Relaxed structures from a DFT study of an O vacancy near the interface of amorphous HfO2 on amorphous InGaZnO4

They can include metastable forms and reference structures, such as a clean host or a free molecule. Learned potentials proposed many of the starting structures, and made any amorphous part.

A periodic cell (Ga20Hf40In20O159Zn20), relaxed in HSE06:
259
Lattice="11 0 0 0 11 0 0 0 26.3517" pbc="T T T"
O 7.918 1.106 0.064
O 6.054 8.437 0.103
In 1.701 9.348 0.259
O 4.352 5.749 0.413
O 5.198 0.11 0.5
Ga 0.824 4.335 0.717
O 3.425 8.312 0.656
In 9.605 2.088 0.949
O 10.366 5.611 0.876
Zn 5.206 2.048 1.013
O 0.182 7.978 1.14
Zn 6.96 7.463 1.546
O 7.671 9.816 1.516
O 7.176 5.407 1.669
In 4.849 9.579 1.82
In 1.878 1.045 1.934
In 9.692 9.506 1.893
O 0.728 10.304 1.888
O 0.715 2.828 1.988
O 1.83 5.377 1.962
Zn 7.245 0.6 2.091
O 3.627 2.17 2.232
Ga 8.987 5.51 2.23
In 3.615 6.641 2.151
O 8.746 7.445 2.327
O 6.569 2.412 2.401
Ga 0.645 6.771 2.479
O 9.215 0.912 2.737
O 9.226 3.678 2.661
O 5.349 7.749 2.745
O 3.206 10.457 2.82
Zn 2.948 3.822 2.878
Zn 6.185 4.22 2.917
O 1.984 7.833 3.123
O 4.501 4.957 3.463
O 5.852 10.828 3.47
O 10.46 5.933 3.638
Ga 1.661 9.629 3.601
Zn 4.234 0.935 3.726
Zn 8.137 2.444 3.842
In 0.081 3.839 3.823
O 10.252 9.286 3.952
O 1.204 0.597 4.136
O 7.671 5.94 4.517
In 9.086 7.586 4.535
In 10.168 0.354 4.64
O 1.988 4.042 4.556
In 5.803 7.121 4.681
Ga 6.793 10.342 4.948
O 6.771 3.251 5.04
O 3.717 6.934 5.005
O 7.235 8.604 5.031
O 10.225 2.611 5.239
O 8.15 0.607 5.323
O 3.748 1.66 5.432
In 3.605 4.916 5.514
O 2.084 9.461 5.454
Ga 7.263 4.786 5.906
In 1.996 0.63 6.138
Zn 5.424 2.164 6.081
Ga 3.025 8.081 6.218
O 5.65 5.615 6.285
O 5.983 0.029 6.492
O 9.866 7.498 6.486
O 10.923 10.708 6.539
Zn 0.365 8.775 6.77
O 4.715 8.514 6.933
Ga 10.627 3.014 7.002
Ga 7.721 0.953 7.154
O 0.045 4.75 7.4
O 8.334 4.828 7.398
O 1.765 7.438 7.37
O 3.28 4.601 7.501
Ga 9.725 6.066 7.586
Ga 4.819 10.187 7.644
O 0.981 1.888 7.701
O 6.467 2.268 7.714
Zn 5.567 6.937 7.724
O 9.175 2.118 7.812
O 3.076 10.746 7.76
Zn 1.693 5.607 8.056
O 8.389 10.586 8.216
In 10.387 0.376 8.477
O 7.25 7.151 8.652
O 0.604 9.561 8.907
In 7.794 3.438 9.002
Ga 4.16 4.536 9.194
O 4.542 6.408 9.285
O 10.271 6.673 9.306
In 7.738 9 9.266
Ga 2.345 10.075 9.34
O 5.502 10.612 9.326
Zn 5.421 1.607 9.372
Zn 1.978 2.214 9.383
O 3.855 2.73 9.453
O 3.56 8.829 9.943
O 6.077 4.399 9.972
O 2.373 5.367 10.04
Ga 10.954 8.296 10.092
O 7.131 1.845 10.3
O 2.355 0.505 10.448
O 10.163 0.806 10.459
O 9.131 3.944 10.511
In 6.349 6.452 10.547
Ga 3.128 7.069 10.521
O 9.325 8.937 10.654
Ga 9.671 5.671 10.758
O 0.955 2.825 10.943
O 6.497 8.629 10.925
Ga 4.954 9.641 10.878
O 1.416 7.855 11.105
In 8.384 0.623 11.37
Zn 0.794 0.681 11.644
Ga 1.672 4.365 11.578
O 8.203 6.381 11.588
Zn 6.472 3.035 11.847
In 4 1.781 11.9
O 0.049 5.313 11.907
O 4.509 6.794 11.89
O 3.406 3.957 12.133
In 9.973 3.202 12.343
In 8.631 8.394 12.599
O 4.552 9.808 12.648
O 0.343 9.947 12.552
O 7.963 2.119 12.876
Ga 4.388 5.257 12.886
Ga 1.061 8.317 12.976
O 8.024 10.435 12.981
O 6.106 4.513 13.119
O 2.645 1.014 13.304
O 10.781 1.544 13.251
O 10.404 7.509 13.412
Zn 5.556 8.353 13.41
O 2.024 6.71 13.482
O 1.146 3.902 13.592
Zn 7.747 5.701 13.608
O 7.193 7.556 13.758
O 9.421 4.556 13.922
Zn 10.358 10.697 13.96
Hf 0.232 5.703 14.107
Zn 3.304 10.322 14.123
Hf 1.444 2.13 14.457
Hf 7.463 0.943 14.602
O 4.252 5.531 14.726
O 1.921 8.895 14.703
O 5.674 2.256 15.063
O 4.704 8.28 15.199
Hf 3.004 7.139 15.273
O 9.011 10.865 15.348
Hf 5.664 4.235 15.374
O 0.705 0.304 15.524
O 7.36 5.153 15.59
O 8.465 2.328 15.705
O 6.129 10.838 15.722
O 2.906 2.622 15.839
O 1.649 5.662 15.822
O 10.194 5.994 15.881
O 0.143 2.771 15.956
O 3.412 10.73 16.05
Hf 9.176 4.258 16.148
Hf 4.547 1.274 16.523
Hf 10.026 1.148 16.556
Hf 5.817 9.046 16.731
Hf 1.329 9.733 16.715
O 7.503 8.08 16.911
O 2.404 7.875 17.122
O 10.806 8.26 17.104
O 5.421 4.295 17.324
Hf 0.577 6.397 17.412
Hf 1.769 3.351 17.469
O 10.878 4.34 17.637
O 5.066 7.405 17.835
O 10.495 10.6 17.811
O 8.303 4.636 17.917
O 5.864 1.477 18.047
Hf 6.734 6.112 18.143
Hf 9.043 8.767 18.117
O 9.35 1.977 18.278
O 3.487 2.293 18.254
O 2.273 10.28 18.342
O 2.093 5.155 18.537
O 5.127 9.912 18.507
O 7.981 10.418 18.558
O 1.052 1.993 18.669
Hf 3.549 8.514 19.005
Hf 5.229 3.224 19.148
O 8.115 7.201 19.179
Hf 9.82 3.776 19.277
O 10.586 6.149 19.3
Hf 9.678 0.419 19.631
Hf 6.319 0.254 19.737
Hf 2.567 0.859 19.682
O 5.828 5.316 19.686
O 1.675 7.789 19.686
O 9.981 8.959 19.958
O 6.847 2.534 20.177
O 4.567 1.285 20.369
Hf 1.37 5.78 20.351
O 8.624 4.787 20.501
O 0.527 0.173 20.606
O 4.272 7.606 20.639
O 3.009 9.937 20.606
O 9.718 2.201 20.725
O 0.407 4.052 20.716
O 4.182 3.837 20.788
O 8.112 0.177 20.916
Hf 9.251 6.693 20.883
Hf 0.794 9.13 21.024
O 2.275 2.009 21.389
O 5.992 9.929 21.436
Hf 4.662 5.734 21.583
Hf 7.538 3.58 21.743
O 0.152 7.034 21.732
Hf 0.379 2.254 21.865
O 7.924 7.833 21.861
O 2.539 5.941 21.964
Hf 4.188 9.245 22.245
Hf 4.132 2.347 22.319
O 6.498 5.234 22.275
Hf 7.906 9.781 22.382
O 2.076 8.697 22.592
O 10.072 9.56 22.571
O 4.05 0.247 22.848
O 8.928 5.609 22.832
O 6.176 2.456 22.894
O 5.075 7.408 23.077
O 8.762 2.866 23.201
O 4.136 4.295 23.207
Hf 1.529 6.97 23.426
O 0.592 0.829 23.454
O 0.416 3.402 23.526
Hf 7.243 6.741 23.555
O 8.513 0.123 24.017
O 7.238 8.791 24.102
O 3.245 2.126 24.302
Hf 9.685 4.426 24.312
Hf 10.404 10.414 24.369
Hf 7.364 1.991 24.543
O 3.973 9.293 24.492
O 6.123 0.345 24.605
O 0.093 6.03 24.576
O 2.949 6.364 24.682
Hf 4.128 0.259 24.876
O 5.886 5.886 24.883
O 0.623 8.645 24.9
Hf 1.19 2.068 24.999
Hf 3.954 4.375 25.168
O 8.5 6.412 25.223
Hf 4.575 7.449 25.296
O 8.161 3.677 25.47
O 5.5 3.126 25.782
Hf 10.162 7.282 25.849
Hf 7.289 10.045 25.785
O 10.82 0.782 25.933
O 10.682 3.32 25.933
O 9.305 9.253 25.885
O 2.21 3.709 26.001
O 2.39 0.39 26.139
Zn 6.775 4.793 26.234

A periodic cell (Ga20Hf40In20O159Zn20), relaxed in HSE06:
259
Lattice="11 0 0 0 11 0 0 0 26.3517" pbc="T T T"
O 7.86 1.091 0.064
O 6.01 8.421 0.116
In 1.682 9.335 0.251
O 4.323 5.737 0.425
O 5.171 0.097 0.468
Ga 0.794 4.349 0.716
O 3.395 8.297 0.664
In 9.539 2.12 0.932
O 10.309 5.594 0.853
Zn 5.194 2.034 1.015
O 0.164 7.967 1.136
O 7.63 9.797 1.519
Zn 6.945 7.49 1.585
O 7.147 5.42 1.709
In 4.833 9.572 1.81
In 1.85 1.052 1.911
O 1.802 5.399 1.944
In 9.671 9.539 1.892
O 0.713 10.303 1.862
O 0.708 2.847 1.978
Zn 7.238 0.599 2.073
O 3.609 2.163 2.198
Ga 8.966 5.507 2.234
In 3.612 6.629 2.194
O 8.747 7.45 2.311
O 6.58 2.414 2.369
Ga 0.634 6.788 2.487
O 9.232 0.874 2.679
O 9.203 3.665 2.669
Zn 2.904 3.809 2.832
O 5.336 7.756 2.772
O 3.197 10.467 2.778
Zn 6.189 4.201 2.966
O 1.968 7.847 3.128
O 4.471 4.905 3.422
O 5.83 10.849 3.412
O 10.44 5.928 3.62
Ga 1.662 9.648 3.574
Zn 4.21 0.945 3.71
Zn 8.123 2.417 3.848
In 0.063 3.839 3.815
O 10.267 9.289 3.941
O 1.231 0.601 4.106
O 1.968 4.034 4.522
In 9.088 7.59 4.523
In 10.206 0.362 4.615
O 7.664 5.958 4.555
In 5.804 7.158 4.729
O 3.701 6.887 4.926
Ga 6.814 10.365 4.857
O 6.746 3.268 5.006
O 7.258 8.634 4.969
O 8.174 0.638 5.238
O 10.27 2.572 5.225
O 3.756 1.688 5.417
O 2.156 9.494 5.406
In 3.624 4.859 5.457
Ga 7.244 4.775 5.923
In 2.046 0.609 6.133
Zn 5.442 2.127 6.113
Ga 3.027 8.057 6.124
O 5.619 5.593 6.269
O 5.985 0.033 6.371
O 9.885 7.493 6.457
O 10.986 10.705 6.508
Zn 0.367 8.782 6.732
O 4.738 8.436 6.835
Ga 10.718 2.982 6.979
Ga 7.793 0.912 7.094
O 10.983 4.757 7.298
O 1.773 7.481 7.314
O 3.208 4.626 7.424
O 8.285 4.823 7.433
Ga 4.889 10.121 7.546
Ga 9.656 6.073 7.559
O 1.072 1.863 7.704
O 6.58 2.217 7.676
Zn 5.501 6.866 7.748
O 9.272 2.084 7.775
O 3.154 10.703 7.767
Zn 1.608 5.628 7.883
O 8.5 10.534 8.089
In 10.449 0.36 8.466
O 7.261 7.241 8.518
O 0.691 9.596 8.923
In 7.95 3.308 9.02
O 5.732 10.441 9.127
O 4.042 2.659 9.211
Ga 3.95 4.471 9.177
In 7.493 9.157 9.216
Zn 5.545 1.437 9.325
O 10.278 6.671 9.262
Zn 2.206 2.086 9.36
O 4.66 6.184 9.371
Ga 2.48 9.998 9.356
O 2.229 5.341 9.826
O 3.615 8.678 9.941
Ga 10.878 8.338 10.003
O 6.454 4.274 10.151
O 7.236 1.693 10.27
In 6.663 6.301 10.347
O 9.399 3.854 10.438
Ga 2.986 6.945 10.408
O 2.575 0.381 10.532
O 10.243 0.807 10.463
O 9.257 9.031 10.572
Ga 9.89 5.589 10.727
O 1.208 2.701 10.899
O 1.317 7.798 11.032
O 6.545 8.364 10.95
In 8.463 0.494 11.356
Ga 4.832 8.77 11.38
Zn 0.896 0.728 11.562
Ga 1.817 4.253 11.576
O 8.414 6.296 11.567
O 3.641 4.292 11.726
Zn 6.418 3.026 11.759
O 0.207 5.214 11.928
O 4.208 7.042 11.887
In 4.298 1.081 11.993
In 9.934 3.14 12.351
In 8.693 8.328 12.504
O 0.541 9.988 12.569
O 8.072 2.078 12.841
Ga 4.45 5.456 12.822
O 4.705 9.927 12.77
Ga 1.07 8.289 12.887
O 8.04 10.367 12.989
O 6.108 4.554 13.094
O 0.02 1.616 13.231
O 10.457 7.473 13.356
Zn 7.769 5.717 13.527
O 2.928 0.922 13.565
O 1.518 3.977 13.552
O 2.028 6.849 13.603
O 7.236 7.574 13.682
O 9.503 4.543 13.897
Zn 6.165 9.095 13.968
Hf 0.334 5.662 14.091
Zn 10.731 10.764 14.053
Hf 1.648 2.198 14.413
Zn 3.415 10.21 14.447
Hf 7.698 0.946 14.602
O 4.26 5.607 14.673
O 1.923 8.973 14.953
O 5.872 2.229 15.129
O 4.661 8.395 15.239
O 9.342 0.032 15.315
Hf 5.654 4.254 15.281
Hf 3.022 7.182 15.388
O 6.598 10.456 15.395
O 7.335 5.192 15.503
O 0.939 0.361 15.677
O 8.66 2.395 15.746
O 3.054 2.809 15.835
O 10.233 6.023 15.816
O 0.363 2.876 15.858
O 1.682 5.607 15.887
Hf 9.114 4.362 16.109
O 4.098 10.771 16.242
Hf 4.577 1.586 16.619
Hf 10.261 1.316 16.656
Hf 5.66 9.233 16.838
Hf 1.093 9.642 16.83
O 7.323 8.079 17.022
O 5.385 4.243 17.249
O 2.223 7.819 17.224
O 10.615 8.213 17.176
Hf 1.779 3.46 17.407
Hf 0.5 6.384 17.425
O 10.788 4.319 17.614
O 4.878 7.477 17.787
O 10.398 10.608 17.841
O 8.223 4.759 17.879
O 5.859 1.504 18.103
Hf 6.651 6.219 18.108
Hf 8.889 8.783 18.179
O 9.302 2.006 18.323
O 3.447 2.419 18.308
O 2.267 10.274 18.265
O 1.016 1.904 18.377
O 2.001 5.202 18.575
O 7.859 10.452 18.61
O 5.079 9.893 18.719
Hf 3.43 8.527 19.044
Hf 5.208 3.321 19.197
O 7.993 7.23 19.245
Hf 9.715 3.832 19.282
O 10.487 6.137 19.308
Hf 2.485 0.874 19.643
O 5.692 5.394 19.63
Hf 9.545 0.456 19.651
Hf 6.219 0.263 19.837
O 1.559 7.83 19.753
O 9.872 8.966 19.995
O 6.788 2.613 20.231
O 4.489 1.313 20.384
Hf 1.27 5.809 20.384
O 8.508 4.825 20.486
O 0.431 0.228 20.556
O 2.878 9.992 20.618
O 0.338 4.039 20.666
O 4.169 7.649 20.685
O 9.61 2.25 20.768
O 4.119 3.877 20.805
Hf 9.167 6.704 20.907
O 8.024 0.206 20.977
Hf 0.679 9.181 21.078
O 2.191 2.04 21.33
O 5.923 9.942 21.522
Hf 4.575 5.769 21.603
Hf 7.509 3.619 21.81
O 0.056 7.024 21.769
Hf 0.302 2.268 21.868
O 7.876 7.843 21.913
O 2.454 5.952 21.983
Hf 4.059 2.369 22.315
O 6.414 5.266 22.257
Hf 4.089 9.259 22.269
Hf 7.834 9.796 22.435
O 1.994 8.711 22.608
O 10.038 9.582 22.576
O 3.958 0.263 22.848
O 8.826 5.539 22.834
O 6.096 2.492 22.907
O 5.003 7.416 23.103
O 4.061 4.321 23.212
O 8.673 2.865 23.298
O 0.541 0.838 23.441
O 0.345 3.416 23.518
Hf 1.459 6.98 23.457
Hf 7.172 6.735 23.572
O 8.462 0.094 24.046
O 7.174 8.774 24.134
O 3.193 2.146 24.293
Hf 9.612 4.434 24.376
Hf 10.353 10.426 24.394
O 3.905 9.302 24.503
O 6.073 0.338 24.572
Hf 7.248 2.029 24.601
O 0.022 6.037 24.584
O 2.887 6.372 24.704
Hf 4.077 0.272 24.872
O 5.824 5.862 24.887
O 0.569 8.64 24.908
Hf 1.141 2.08 24.988
Hf 3.917 4.377 25.173
O 8.45 6.389 25.218
Hf 4.521 7.449 25.316
O 8.124 3.671 25.585
O 5.475 3.091 25.751
Hf 7.232 10.047 25.792
O 10.769 0.796 25.924
O 10.655 3.321 25.931
Hf 10.105 7.288 25.873
O 9.26 9.251 25.9
O 2.171 3.717 25.992
O 2.342 0.398 26.119
Zn 6.724 4.827 26.279
